Relaxed structures from a DFT study of these cases:
- Mo(CO)6 adsorbed on a full inhibitor layer of butylphosphonic acid (bound by BuPO3H2 → PC4H10O3* + ½ H2; 5.4 per nm²) on bare W(110)
- the reaction Mo(CO)6 → Mo(CO)5* + CO* at a full inhibitor layer of butylphosphonic acid (bound by BuPO3H2 → PC4H10O3* + ½ H2; 5.4 per nm²) on bare W(110)
- the reaction [C4H11O3P]* + Mo(CO)6 → [C4H11O3P]Mo(CO)5* + CO at a full inhibitor layer of butylphosphonic acid (bound by BuPO3H2 → PC4H10O3* + ½ H2; 5.4 per nm²) on bare W(110)
- Mo(CO)6 adsorbed on a full inhibitor layer of butylphosphonic acid (bound by BuPO3H2 → PC4H10O3* + ½ H2; 5.4 per nm²), less one molecule per cell, on bare W(110)
- the reaction [C4H10O3P]* + Mo(CO)6 → [C4H10O3P]Mo(CO)5* + CO at a full inhibitor layer of butylphosphonic acid (bound by BuPO3H2 → PC4H10O3* + ½ H2; 5.4 per nm²), less one molecule per cell, on bare W(110)
- the reaction Mo(CO)6 → Mo(CO)5* + CO* at a full inhibitor layer of butylphosphonic acid (bound by BuPO3H2 → PC4H10O3* + ½ H2; 5.4 per nm²), less one molecule per cell, on bare W(110)

They can include metastable forms and reference structures, such as a clean host or a free molecule. Learned potentials proposed many of the starting structures, and made any amorphous part.

A slab (C38H80MoO30P8W84), relaxed in r2SCAN+rVV10 with the first 42 atoms held:
241
Lattice="12.9382 0 0 -5.9863 11.47 0 0 0 32.5" pbc="T T F"
W 3.862 0.273 6
W 11.586 0.819 6
W 6.373 1.365 6
W 1.159 1.912 6
W 8.883 2.458 6
W 3.669 3.004 6
W -1.545 3.55 6
W 6.179 4.096 6
W 0.965 4.643 6
W 8.69 5.189 6
W 3.476 5.735 6
W -1.738 6.281 6
W 5.986 6.827 6
W 0.772 7.374 6
W 8.497 7.92 6
W 3.283 8.466 6
W -1.931 9.012 6
W 5.793 9.558 6
W 0.579 10.104 6
W -4.635 10.651 6
W 3.09 11.197 6
W 0 0 8.235
W 7.724 0.546 8.235
W 2.51 1.092 8.235
W 10.235 1.639 8.235
W 5.021 2.185 8.235
W -0.193 2.731 8.235
W 7.531 3.277 8.235
W 2.317 3.823 8.235
W 10.042 4.37 8.235
W 4.828 4.916 8.235
W -0.386 5.462 8.235
W 7.338 6.008 8.235
W 2.124 6.554 8.235
W -3.09 7.101 8.235
W 4.635 7.647 8.235
W -0.579 8.193 8.235
W 7.145 8.739 8.235
W 1.931 9.285 8.235
W -3.283 9.832 8.235
W 4.441 10.378 8.235
W -0.772 10.924 8.235
W 8.486 7.907 10.445
W -1.928 9.017 10.44
W 3.86 0.28 10.466
W 11.591 0.831 10.478
W 6.378 1.368 10.48
W 1.152 1.907 10.474
W 8.902 2.468 10.472
W 3.668 3.01 10.474
W -1.551 3.525 10.46
W 6.184 4.105 10.471
W 0.967 4.641 10.472
W 8.691 5.18 10.477
W 3.479 5.742 10.472
W -1.726 6.273 10.452
W 5.977 6.821 10.473
W 0.788 7.397 10.465
W 3.278 8.461 10.472
W 5.779 9.556 10.48
W 0.575 10.102 10.463
W -4.647 10.655 10.454
W 3.089 11.2 10.487
W -0.394 5.447 12.546
W 7.693 0.552 12.622
W 2.338 3.828 12.63
W -3.052 7.133 12.607
W 7.12 8.711 12.649
W -3.308 9.816 12.569
W 4.443 10.355 12.627
W 0.012 0.006 12.67
W 2.529 1.058 12.676
W 10.241 1.645 12.72
W 5.016 2.198 12.664
W -0.185 2.715 12.703
W 7.554 3.285 12.67
W 10.058 4.374 12.7
W 4.849 4.928 12.707
W 7.387 5.995 12.699
W 2.08 6.575 12.665
W 4.607 7.621 12.694
W -0.574 8.191 12.668
W 1.941 9.329 12.704
W -0.802 10.923 12.651
O 10.035 1.393 14.816
O 5.056 2.289 14.844
O 7.493 3.207 14.768
O 9.967 4.731 14.827
O 4.992 5.013 14.801
O 7.707 5.988 14.778
O -3.042 7.255 14.764
O -0.445 8.128 14.777
O 7.089 8.757 14.757
O 1.864 9.258 14.835
O -3.32 9.776 14.81
O -1.047 10.905 14.847
O 6.943 11.316 14.837
O 2.705 0.805 14.858
O 0.024 2.698 14.851
O 2.416 3.631 14.93
O 1.663 6.728 14.888
O 4.552 7.489 14.893
H -3.093 8.803 15.019
H 3.149 2.996 15.102
H 6.316 0.15 15.227
O 7.066 0.81 15.295
P 9.162 5.994 15.255
P 0.992 8.1 15.299
H 4.542 9.038 15.251
O 4.88 9.987 15.272
P -2.496 11.057 15.308
P 6.472 2.296 15.405
P 6.475 9.98 15.404
H 0.915 5.61 15.492
P 1.017 3.421 15.704
P 4.713 6.197 15.708
H 12.28 0.921 15.888
H 10.096 3.753 15.876
H 2.642 6.201 15.954
O 0.552 4.847 16.083
P 10.29 1.617 16.271
O 3.407 5.945 16.551
O 11.731 1.151 16.692
O 10.132 3.105 16.687
H 6.689 5.575 16.744
H 6.455 7.279 16.871
H -1.748 8.937 16.922
H 1.297 1.503 16.98
C 9.181 5.998 17.048
C 5.948 6.323 17.009
H 8.228 0.796 17.125
C 6.451 2.781 17.138
H 5.983 3.768 17.131
C 0.887 8.084 17.096
C -2.514 10.937 17.096
C 1.393 2.562 17.222
H 7.592 9.023 17.216
C 6.938 9.898 17.155
H 0.051 8.739 17.342
H -5.365 10.768 17.337
H 3.549 11.127 17.28
H 4.327 0.048 17.435
C 9.27 0.708 17.416
H 7.5 2.932 17.415
H -1.802 5.145 17.423
H 8.608 5.121 17.364
H 8.603 6.873 17.36
H 0.575 7.072 17.374
H 2.448 2.753 17.453
H -1.843 6.89 17.511
H -3.404 11.432 17.486
H 3.01 8.046 17.551
H -3.349 9.006 17.605
C -2.375 9.505 17.614
C -2.407 5.988 17.761
H 2.234 9.609 17.751
H 4.671 1.875 17.913
C 2.101 8.536 17.907
H 6.103 0.855 18.046
H 5.142 9.045 18.032
C 5.742 1.887 18.141
H -0.517 3.103 18.103
C 5.879 9.826 18.249
H 5.336 10.77 18.281
C 0.517 2.944 18.417
H 4.775 5.3 18.519
C 5.477 6.138 18.451
H 0.879 3.89 18.826
H 4.914 7.017 18.778
C 9.49 1.172 18.858
H 9.163 2.214 18.958
C -1.787 9.459 19.022
H -0.874 10.067 19.039
H 0.102 0.951 19.052
H 10.559 1.175 19.099
H 7.126 4.946 19.141
H 1.409 6.138 19.084
H 7.413 6.659 19.24
H -1.475 8.437 19.246
C -2.633 5.893 19.269
C 6.646 5.897 19.399
C 1.907 8.24 19.396
C 0.557 1.852 19.479
H 9.691 5.006 19.47
H 7.704 0.205 19.564
C 5.923 2.35 19.581
H 3.048 6.419 19.637
H -3.233 6.751 19.598
H 7.042 8.601 19.577
C 6.538 9.572 19.602
H 1.601 1.598 19.702
H 5.501 3.353 19.682
C 2.019 6.761 19.741
H 0.933 8.63 19.712
H 7.329 10.314 19.748
H 6.991 2.445 19.799
H -0.762 4.95 19.803
H 3.177 10.752 19.8
C 8.755 0.293 19.86
H -3.151 10.923 19.884
H -0.734 6.699 19.952
H 2.651 8.79 19.979
C -1.359 5.815 20.092
C -2.746 9.932 20.104
O 3.038 3.788 20.207
H -3.589 9.244 20.194
H 4.195 1.323 20.39
H 5.693 0.405 20.52
C 5.267 1.41 20.581
H -1.201 2.513 20.568
H 4.753 8.923 20.66
C -0.161 2.238 20.763
H 1.697 6.567 20.767
C 5.579 9.629 20.78
C 6.236 5.888 20.862
H 5.15 10.627 20.883
H 5.469 5.133 21.05
H -2.255 9.987 21.077
H 0.316 3.102 21.232
H -1.577 5.729 21.158
H 5.821 6.854 21.158
C 8.853 0.806 21.29
C 3.015 3.974 21.338
H 8.402 1.796 21.39
H -0.157 1.42 21.487
H 7.082 5.669 21.517
H 9.895 0.894 21.606
H 5.398 1.758 21.607
H 6.084 9.387 21.717
H 8.349 0.138 21.99
O 3.674 7.331 22.977
C 3.436 6.222 23.13
C 0.991 4.719 23.349
Mo 2.987 4.231 23.366
O -0.114 5.011 23.372
O 2.275 1.115 23.491
C 2.527 2.231 23.485
C 4.99 3.796 23.49
O 6.107 3.563 23.578
C 2.958 4.425 25.417
O 2.942 4.531 26.554

A slab (C34H70MoO27P7W84), relaxed in r2SCAN+rVV10 with the first 42 atoms held:
223
Lattice="12.9382 0 0 -5.9863 11.47 0 0 0 32.5" pbc="T T F"
W 3.862 0.273 6
W 11.586 0.819 6
W 6.373 1.365 6
W 1.159 1.912 6
W 8.883 2.458 6
W 3.669 3.004 6
W -1.545 3.55 6
W 6.179 4.096 6
W 0.965 4.643 6
W 8.69 5.189 6
W 3.476 5.735 6
W -1.738 6.281 6
W 5.986 6.827 6
W 0.772 7.374 6
W 8.497 7.92 6
W 3.283 8.466 6
W -1.931 9.012 6
W 5.793 9.558 6
W 0.579 10.104 6
W -4.635 10.651 6
W 3.09 11.197 6
W 0 0 8.235
W 7.724 0.546 8.235
W 2.51 1.092 8.235
W 10.235 1.639 8.235
W 5.021 2.185 8.235
W -0.193 2.731 8.235
W 7.531 3.277 8.235
W 2.317 3.823 8.235
W 10.042 4.37 8.235
W 4.828 4.916 8.235
W -0.386 5.462 8.235
W 7.338 6.008 8.235
W 2.124 6.554 8.235
W -3.09 7.101 8.235
W 4.635 7.647 8.235
W -0.579 8.193 8.235
W 7.145 8.739 8.235
W 1.931 9.285 8.235
W -3.283 9.832 8.235
W 4.441 10.378 8.235
W -0.772 10.924 8.235
W -1.54 3.548 10.435
W 3.863 0.282 10.469
W 11.586 0.825 10.468
W 6.373 1.366 10.476
W 1.153 1.909 10.471
W 8.895 2.463 10.459
W 3.665 3.014 10.481
W 6.184 4.099 10.481
W 0.971 4.641 10.478
W 8.692 5.189 10.476
W 3.482 5.738 10.48
W -1.727 6.285 10.457
W 5.982 6.819 10.484
W 0.786 7.394 10.467
W 8.489 7.907 10.461
W 3.286 8.46 10.476
W -1.935 9.016 10.456
W 5.787 9.552 10.488
W 0.569 10.101 10.461
W -4.646 10.651 10.463
W 3.076 11.184 10.457
W 7.73 0.548 12.62
W 10.237 1.634 12.569
W 10.062 4.366 12.64
W -0.398 5.454 12.555
W -3.047 7.116 12.65
W -3.314 9.812 12.594
W -0.79 10.928 12.65
W 0.004 0.028 12.678
W 2.534 1.068 12.657
W 5.044 2.196 12.682
W -0.217 2.731 12.698
W 7.567 3.265 12.659
W 2.329 3.833 12.652
W 4.844 4.916 12.733
W 7.382 5.998 12.693
W 2.067 6.567 12.677
W 4.608 7.617 12.691
W -0.581 8.189 12.684
W 7.124 8.723 12.684
W 1.938 9.327 12.679
W 4.443 10.377 12.656
O 5.181 2.241 14.798
O -0.19 2.698 14.839
O 4.993 5.046 14.829
O 7.641 5.99 14.831
O -2.99 7.092 14.836
O -0.444 8.169 14.819
O 7.016 8.852 14.841
O 1.871 9.287 14.781
O 6.885 11.415 14.789
O 2.736 0.866 14.859
O 7.584 3.175 14.883
O 9.767 4.552 14.942
O 1.662 6.765 14.91
O 4.521 7.526 14.88
O -3.284 9.84 14.914
O -1.003 10.944 14.854
O 4.744 10.105 14.963
H 2.709 2.602 15.07
O 2.265 3.493 15.056
H 9.068 3.842 15.056
H -2.926 8.939 15.114
H 4.389 9.179 15.096
H 6.502 0.079 15.275
P 9.065 5.971 15.341
P 1.005 8.146 15.302
P 6.335 10.116 15.325
P -2.433 11.145 15.333
O 7.214 0.766 15.355
H 0.87 5.646 15.436
P 6.549 2.219 15.452
P 0.791 3.43 15.694
P 4.703 6.246 15.713
O 0.412 4.901 15.982
H 2.633 6.224 15.979
O 3.407 5.996 16.574
H 6.604 7.241 16.662
H 11.615 0.792 16.957
H 6.527 5.54 17.004
C 5.934 6.453 17.011
H 1.156 1.58 17.076
C 9.142 5.903 17.133
C 1.051 8.262 17.106
H 2.368 9.955 17.131
C 6.351 10.235 17.113
C -2.423 11.174 17.125
C 6.214 2.585 17.178
H 5.963 3.651 17.192
H -1.957 4.773 17.164
H -1.688 9.132 17.212
C 0.945 2.635 17.281
H 3.186 8.418 17.305
H 4.415 0.335 17.399
H 5.269 2.077 17.394
H 8.459 5.105 17.445
H 0.161 8.815 17.412
H 7.396 10.399 17.401
H 4.411 11.11 17.441
H 2.667 0.225 17.469
H -1.74 6.471 17.496
H 8.738 6.836 17.535
H 0.959 7.253 17.52
C 2.303 8.98 17.621
H 6.046 9.284 17.558
C 5.46 11.385 17.592
H -0.055 2.667 17.728
H 2.969 3.238 17.748
C -2.402 5.62 17.693
C -2.29 9.818 17.818
H -3.277 9.353 17.91
H 8.164 2.796 18.105
H 7.49 1.181 18.207
C 1.974 3.286 18.204
C 7.229 2.245 18.261
H 1.745 4.354 18.293
C 5.41 6.733 18.417
H 4.8 7.642 18.421
H 4.74 5.928 18.733
H 10.805 2.264 18.841
C 11.674 0.29 19.049
H 7.24 7.655 19.073
C 2.332 9.162 19.139
H -0.653 10.414 19.062
H -0.225 0.609 19.185
C -2.457 5.317 19.187
C -1.661 10 19.195
H -0.655 4.123 19.29
H 9.81 4.464 19.35
H 9.69 1.042 19.434
C 6.54 6.892 19.429
H 3.278 9.651 19.403
H 1.541 9.861 19.439
C 10.723 1.388 19.492
H 2.367 1.629 19.534
H 7.113 5.958 19.486
H -1.058 7.944 19.46
C 6.639 2.573 19.632
C 2 2.663 19.595
H 6.361 3.635 19.647
H -0.391 5.828 19.617
H 2.899 7.113 19.59
H 5.7 2.017 19.745
H -2.909 6.16 19.72
H -2.223 10.766 19.739
H 5.558 10.876 19.684
C -1.088 5.001 19.772
H 1.188 7.448 19.836
C 2.19 7.869 19.935
O -4.816 9.864 19.878
H 0.976 2.6 19.979
C -1.591 8.722 20.009
H 3.882 3.558 20.201
H -2.591 8.342 20.228
H 10.913 1.713 20.517
C 2.854 3.471 20.562
H 2.453 4.482 20.671
H 7.8 1.204 20.849
C 7.547 2.267 20.812
H 8.481 2.829 20.753
H -1.139 4.801 20.844
C 6.033 7.275 20.812
H 5.5 8.23 20.78
H 2.367 8.038 20.999
H -1.074 8.874 20.959
C -4.669 10.215 20.961
H 5.339 6.527 21.201
H 6.853 7.374 21.527
H 2.887 3.017 21.553
H 7.059 2.522 21.754
O 4.431 0.599 22.115
C 3.417 0.146 22.394
O 0.071 2.075 22.429
C 0.638 1.092 22.583
Mo -4.377 10.778 22.896
C -3.455 8.968 23.212
O -2.952 7.951 23.36
C 6.749 9.941 23.39
O 5.735 9.482 23.652
C -4.064 11.302 24.869
O 2.099 0.125 25.958

A slab (C34H70MoO27P7W84), relaxed in r2SCAN+rVV10 with the first 42 atoms held:
223
Lattice="12.9382 0 0 -5.9863 11.47 0 0 0 32.5" pbc="T T F"
W 3.862 0.273 6
W 11.586 0.819 6
W 6.373 1.365 6
W 1.159 1.912 6
W 8.883 2.458 6
W 3.669 3.004 6
W -1.545 3.55 6
W 6.179 4.096 6
W 0.965 4.643 6
W 8.69 5.189 6
W 3.476 5.735 6
W -1.738 6.281 6
W 5.986 6.827 6
W 0.772 7.374 6
W 8.497 7.92 6
W 3.283 8.466 6
W -1.931 9.012 6
W 5.793 9.558 6
W 0.579 10.104 6
W -4.635 10.651 6
W 3.09 11.197 6
W 0 0 8.235
W 7.724 0.546 8.235
W 2.51 1.092 8.235
W 10.235 1.639 8.235
W 5.021 2.185 8.235
W -0.193 2.731 8.235
W 7.531 3.277 8.235
W 2.317 3.823 8.235
W 10.042 4.37 8.235
W 4.828 4.916 8.235
W -0.386 5.462 8.235
W 7.338 6.008 8.235
W 2.124 6.554 8.235
W -3.09 7.101 8.235
W 4.635 7.647 8.235
W -0.579 8.193 8.235
W 7.145 8.739 8.235
W 1.931 9.285 8.235
W -3.283 9.832 8.235
W 4.441 10.378 8.235
W -0.772 10.924 8.235
W -1.539 3.547 10.437
W 3.859 0.285 10.468
W 11.59 0.824 10.473
W 6.371 1.369 10.475
W 1.155 1.908 10.481
W 8.895 2.459 10.458
W 3.665 3.014 10.485
W 6.183 4.101 10.476
W 0.971 4.638 10.479
W 8.693 5.191 10.473
W 3.481 5.736 10.482
W -1.728 6.283 10.452
W 5.98 6.821 10.486
W 0.786 7.392 10.461
W 8.488 7.908 10.459
W 3.287 8.459 10.476
W -1.938 9.018 10.453
W 5.789 9.552 10.489
W 0.575 10.104 10.458
W -4.647 10.651 10.471
W 3.081 11.183 10.451
W 7.731 0.555 12.634
W 10.241 1.638 12.568
W 7.571 3.279 12.642
W 10.066 4.37 12.641
W -0.399 5.452 12.552
W -3.055 7.116 12.642
W -3.309 9.812 12.602
W -0.788 10.925 12.633
W 0.005 0.028 12.697
W 2.54 1.057 12.672
W 5.049 2.196 12.681
W -0.214 2.728 12.709
W 2.33 3.827 12.659
W 4.842 4.911 12.735
W 7.376 6 12.692
W 2.062 6.568 12.676
W 4.605 7.614 12.694
W -0.589 8.188 12.663
W 7.124 8.727 12.688
W 1.932 9.326 12.674
W 4.438 10.375 12.651
O 5.248 2.192 14.845
O 7.627 3.176 14.843
O 4.967 5.023 14.826
O 7.625 5.998 14.842
O -3.002 7.103 14.8
O -0.495 8.165 14.786
O 6.995 8.842 14.833
O 1.819 9.293 14.793
O -0.919 10.948 14.794
O 6.857 11.401 14.831
O 2.799 0.835 14.926
O -0.177 2.689 14.855
O 1.62 6.774 14.912
O 4.528 7.511 14.89
O 4.704 10.104 14.94
O 2.283 3.479 15.031
O 9.758 4.578 14.974
O -3.189 9.829 14.976
O 7.378 0.715 15.054
H 2.747 2.6 15.065
H 9.054 3.867 15.057
H -2.795 8.933 15.117
H 4.332 9.191 15.086
H 0.729 11.452 15.113
P 9.051 5.999 15.341
P 0.945 8.147 15.291
P 6.293 10.093 15.326
P 6.661 2.135 15.374
P -2.32 11.135 15.359
H 0.866 5.622 15.454
P 0.822 3.407 15.701
P 4.68 6.222 15.713
O 0.449 4.873 16.019
H 2.603 6.257 15.959
O 3.367 6.002 16.556
H 6.61 7.123 16.705
H -1.587 6.198 16.986
C 5.89 6.373 17.037
H 11.715 0.723 17.098
H 1.215 1.544 17.068
H 6.429 5.423 17.059
C 9.195 6.063 17.134
C 0.907 8.26 17.096
H 2.104 10.048 17.138
C 6.233 10.089 17.115
C 6.59 2.264 17.161
C -2.09 11.146 17.156
C 1.048 2.606 17.277
H 8.532 3.179 17.345
H -1.089 10.73 17.317
H 5.948 3.132 17.359
H -2.179 4.612 17.389
H 8.944 7.087 17.436
H 3.006 8.576 17.412
H -0.056 8.708 17.365
H 5.754 9.159 17.433
H 3.937 0.729 17.455
H 6.054 1.387 17.532
H 0.905 7.245 17.506
H 7.267 10.039 17.463
H 3.133 3.087 17.567
H 8.452 5.41 17.595
C -2.334 5.677 17.592
H -3.311 9.41 17.574
H 4.425 11.146 17.614
C 2.068 9.086 17.659
C 5.506 11.303 17.698
H 8.506 1.483 17.776
H 0.093 2.688 17.808
C 7.94 2.417 17.861
C -3.101 10.392 18.015
H -4.048 10.939 18.019
C 2.181 3.226 18.095
H 2.042 4.309 18.157
C 5.326 6.706 18.416
H 4.651 7.566 18.353
H 4.704 5.879 18.774
H 0.039 5.55 18.933
H 7.038 7.835 19.046
H 11.085 2.109 19.144
C -2.087 5.958 19.07
C 11.871 0.092 19.152
H 0 0.343 19.206
H -2.027 7.041 19.228
C 1.99 9.317 19.165
C 7.782 2.803 19.331
H 2.408 1.553 19.428
H 7.187 3.724 19.392
C 6.42 7.014 19.429
H -1.666 9.67 19.444
H 1.122 9.951 19.388
C 2.269 2.638 19.494
H -0.915 4.199 19.535
H 7.091 6.152 19.525
H 2.871 9.893 19.47
C -2.624 10.205 19.452
C -0.813 5.287 19.566
H 8.766 3.047 19.744
H 9.996 5.611 19.663
H 2.686 7.331 19.699
H 5.76 10.64 19.736
C 11.047 1.211 19.768
H 6.128 1.472 19.829
H 4.355 3.143 19.802
H 9.998 0.918 19.853
H 0.944 7.541 19.858
H -3.792 8.436 19.912
H -2.42 11.184 19.901
H 1.312 2.783 20.008
C 1.906 8.039 19.991
H 7.723 0.799 20.16
C 7.133 1.718 20.182
C 3.393 3.26 20.31
C -3.634 9.445 20.301
H -4.603 9.952 20.306
H 3.223 4.331 20.447
H -0.574 5.568 20.593
H 5.193 8.253 20.71
H 11.398 1.482 20.767
C 5.858 7.389 20.791
H 2.025 8.25 21.055
H 7.043 2.032 21.223
H 5.274 6.568 21.215
H 3.476 2.802 21.296
H -3.301 9.353 21.336
H 6.651 7.635 21.499
O 1.283 0.771 21.854
O 3.929 10.306 21.911
C 0.514 0.385 22.612
C 4.762 10.589 22.645
O 7.716 8.362 23.856
C 7.14 9.348 23.921
Mo 6.166 11.153 24.029
C 11.217 1.51 24.101
O 10.68 2.52 24.121
C 0.534 0.296 25.482
C 4.925 10.414 25.495
O 1.27 0.636 26.288
O 4.234 10.003 26.307

A slab (C34H70MoO27P7W84), relaxed in r2SCAN+rVV10 with the first 42 atoms held:
223
Lattice="12.9382 0 0 -5.9863 11.47 0 0 0 32.5" pbc="T T F"
W 3.862 0.273 6
W 11.586 0.819 6
W 6.373 1.365 6
W 1.159 1.912 6
W 8.883 2.458 6
W 3.669 3.004 6
W -1.545 3.55 6
W 6.179 4.096 6
W 0.965 4.643 6
W 8.69 5.189 6
W 3.476 5.735 6
W -1.738 6.281 6
W 5.986 6.827 6
W 0.772 7.374 6
W 8.497 7.92 6
W 3.283 8.466 6
W -1.931 9.012 6
W 5.793 9.558 6
W 0.579 10.104 6
W -4.635 10.651 6
W 3.09 11.197 6
W 0 0 8.235
W 7.724 0.546 8.235
W 2.51 1.092 8.235
W 10.235 1.639 8.235
W 5.021 2.185 8.235
W -0.193 2.731 8.235
W 7.531 3.277 8.235
W 2.317 3.823 8.235
W 10.042 4.37 8.235
W 4.828 4.916 8.235
W -0.386 5.462 8.235
W 7.338 6.008 8.235
W 2.124 6.554 8.235
W -3.09 7.101 8.235
W 4.635 7.647 8.235
W -0.579 8.193 8.235
W 7.145 8.739 8.235
W 1.931 9.285 8.235
W -3.283 9.832 8.235
W 4.441 10.378 8.235
W -0.772 10.924 8.235
W 0.769 7.36 10.445
W 8.48 7.909 10.442
W -1.935 9.02 10.426
W 3.869 0.281 10.476
W 11.606 0.837 10.466
W 6.371 1.37 10.473
W 1.158 1.917 10.479
W 8.879 2.454 10.497
W 3.67 3.008 10.483
W -1.541 3.558 10.461
W 6.192 4.091 10.497
W 0.963 4.64 10.484
W 8.683 5.185 10.477
W 3.481 5.728 10.467
W -1.735 6.279 10.457
W 5.975 6.816 10.476
W 3.281 8.448 10.455
W 5.786 9.556 10.477
W 0.586 10.118 10.467
W -4.648 10.66 10.452
W 3.107 11.203 10.463
W 10.315 1.699 12.611
W 2.345 3.827 12.643
W -0.435 5.463 12.65
W -3.092 7.139 12.601
W -0.605 8.233 12.613
W 1.941 9.241 12.555
W -3.319 9.819 12.557
W 4.479 10.352 12.621
W 0.009 0.025 12.68
W 2.533 1.055 12.674
W 5.018 2.191 12.678
W 7.524 3.293 12.736
W 10.027 4.404 12.657
W 4.837 4.93 12.707
W 7.371 5.993 12.698
W 2.05 6.569 12.676
W 4.589 7.624 12.681
W 7.109 8.719 12.656
W -0.803 10.93 12.696
W 7.753 0.525 12.8
W -0.158 2.747 12.754
C 8.851 1.356 14.201
C 1.514 10.654 14.229
O -0.534 8.28 14.667
O 2.644 0.746 14.824
O 4.85 2.333 14.842
O 4.949 5.07 14.79
O 1.653 6.864 14.773
O -3.095 7.267 14.779
O 4.502 7.55 14.843
O 6.997 8.814 14.757
O -3.339 9.745 14.787
O 6.903 11.374 14.835
O 0.093 2.703 14.864
O 2.482 3.545 14.915
O 9.935 4.762 14.944
O 7.658 5.963 14.85
O -1.093 10.94 14.895
O 9.692 1.666 15.007
O -0.581 5.809 15.014
H -3.118 8.774 15.008
O 4.757 10.126 14.976
H 3.344 3.043 15.05
O 7.223 3.294 15.144
H -2.044 5.002 15.088
H 4.356 9.231 15.147
O 1.573 9.96 15.206
P 0.221 7.129 15.304
P 6.348 10.065 15.335
P -2.553 11.021 15.327
P 9.07 6.078 15.355
H 5.992 0.347 15.712
P 6.074 2.545 15.734
P 4.622 6.266 15.673
P 1.179 3.182 15.784
H 2.528 6.216 15.838
H 0.1 4.986 15.874
O 6.535 1.049 16.191
O 0.742 4.464 16.514
O 3.293 5.999 16.459
H 6.473 7.23 16.73
H 2.715 1.879 16.95
H 1.096 1.217 16.989
H 6.412 5.523 17.005
C 5.799 6.425 17.021
C 1.673 2.131 17.127
C 9.245 6.169 17.146
C 0.447 7.542 17.052
H 0.17 8.599 17.087
C 6.439 9.83 17.115
C -2.674 10.918 17.115
H 4.811 3.996 17.18
H 1.53 7.534 17.192
C 5.394 3.086 17.327
H -2.862 6.862 17.303
H -3.411 8.899 17.254
H 5.761 8.994 17.303
H 7.45 9.461 17.318
H -3.608 11.413 17.36
H 4.115 0.056 17.547
H 4.664 2.294 17.536
H 10.479 4.437 17.454
O 3.287 9.362 17.519
O 10.455 2.079 17.635
H 8.786 4.116 17.638
H 8.356 6.651 17.56
C 9.428 1.57 17.659
C 2.7 10.349 17.705
H 5.123 11.401 17.667
H -0.762 5.868 17.762
H -1.751 9.074 17.803
C -2.728 9.557 17.8
C 9.557 4.857 17.862
H 12.773 0.307 17.992
C 6.049 10.973 18.034
Mo 7.723 0.493 18.059
C -0.225 6.726 18.17
H 4.477 7.515 18.346
C 5.161 6.664 18.391
C 1.506 2.741 18.515
C 6.307 3.226 18.537
H 2.021 3.704 18.546
H 6.863 4.165 18.481
H 7.132 2.478 18.572
H 0.45 2.955 18.71
H 1.568 5.685 18.674
H 4.531 5.809 18.655
H -0.971 7.348 18.671
C 0.329 10.802 18.899
H -4.27 10.161 19.144
C 0.782 6.227 19.206
H 6.796 7.773 19.236
C -3.251 9.768 19.222
H 3.113 1.606 19.373
C 9.717 5.058 19.367
H 1.923 8.067 19.425
H -2.483 5.847 19.534
H 6.886 6.051 19.516
C 6.19 6.895 19.486
H 4.958 9.903 19.536
C 5.852 10.533 19.483
H 1.544 0.886 19.611
C 2.07 1.844 19.606
O -0.285 10.098 19.581
H -3.828 7.724 19.656
H -2.663 10.554 19.701
H 11.103 3.442 19.778
H 4.745 3.888 19.844
H 8.78 5.44 19.785
H 6.688 9.9 19.802
C 8.337 0.371 19.884
H 5.078 2.168 19.939
C 5.556 3.15 19.862
H 0.287 5.501 19.862
H 9.417 3.004 20.025
C 1.404 7.333 20.047
H 10.947 0.943 20.092
C 10.141 3.815 20.134
C -3.254 8.534 20.105
H -2.239 8.173 20.282
C 11.706 0.243 20.436
H -0.292 0.791 20.513
H 0.649 7.869 20.626
H 2.137 6.925 20.746
C 5.555 7.079 20.856
H 4.864 7.924 20.857
O 8.604 0.27 21.01
C 1.985 2.494 20.979
H 2.537 3.438 20.997
H 6.944 4.347 21.028
H 7.221 2.607 21.14
C 6.449 3.375 21.073
H 4.989 6.189 21.144
H -3.7 8.755 21.077
H 0.948 2.718 21.241
H 10.234 4.033 21.199
H 5.435 11.389 21.438
H 6.307 7.259 21.627
H 2.395 1.848 21.757
H 5.868 3.341 21.996
